Computed properties of NaBiSn2O6 (Imm2)

NaBiSn2O6 was built from NaBiHf2O6 (Imm2; itself a constructed crystal) by replacing Hf by Sn.

The geometry is from r2SCAN (our DFT code, 500 eV cutoff) under symmetry constraints. Single-point runs followed with the hybrid HSE06 (our DFT code). Values from PBEsol (our DFT code) follow a separate relaxation.

Computing times, on virtual CPUs of a shared AMD EPYC server
Method | k-points | One run
r2SCAN (our DFT code) | 6×6×6 | 69 s on 1 CPU
PBEsol (our DFT code) | 6×6×6 | 41 s on 1 CPU
SCAN+rVV10 (VASP) | 6×6×6 | not given
r2SCAN+D3(BJ)-ATM (our DFT code) | 6×6×6 | 49 s on 1 CPU
sX-LDA (VASP) | 3×3×3 | not given
HSE06 (our DFT code) | 3×3×3 | 48 s on 1 CPU
One run is the wall time to compute the 10-atom cell from scratch, at fixed geometry with those k-points, plus any analysis of its bands, orbitals and charges, which differs between methods.

Spin-orbit coupling is left out of the properties listed below, though the crystal holds Bi.

The crystal is orthorhombic (Imm2). Its primitive cell in JSON:
{"lattice_angstrom": [[2.8601, 3.9291, 2.8401], [2.8601, -3.9291, -2.8401], [-2.8601, 3.9291, -2.8401]], "species": ["O", "O", "O", "O", "O", "O", "Na", "Sn", "Sn", "Bi"], "fractional": [[0.5948, 0.5948, 0.0], [0.8968, 0.3968, 0.5], [0.442, 0.9927, 0.9282], [0.0645, 0.5138, 0.0718], [0.442, 0.5138, 0.4493], [0.0645, 0.9927, 0.5507], [0.0028, 0.0028, 0.0], [0.2426, 0.4903, 0.7523], [0.7381, 0.4903, 0.2477], [0.4523, 0.9523, 0.5]]}

Property | Method and value
Band gap (eV) | r2SCAN gives 2.86, HSE06 gives 3.55, PBEsol gives 2.25
Formation energy (eV/atom) | r2SCAN gives −1.691, PBEsol gives −1.590
Volume per atom (Å³) | r2SCAN gives 12.77, PBEsol gives 12.81
Harmonic-mean electron mass (m_e) | r2SCAN gives 0.736, PBEsol gives 0.918

In r2SCAN the gap is indirect; the valence edge is mainly O p; the conduction edge is mainly Sn s and O p.

At 0 K, r2SCAN finds a vibration that is very soft or unstable.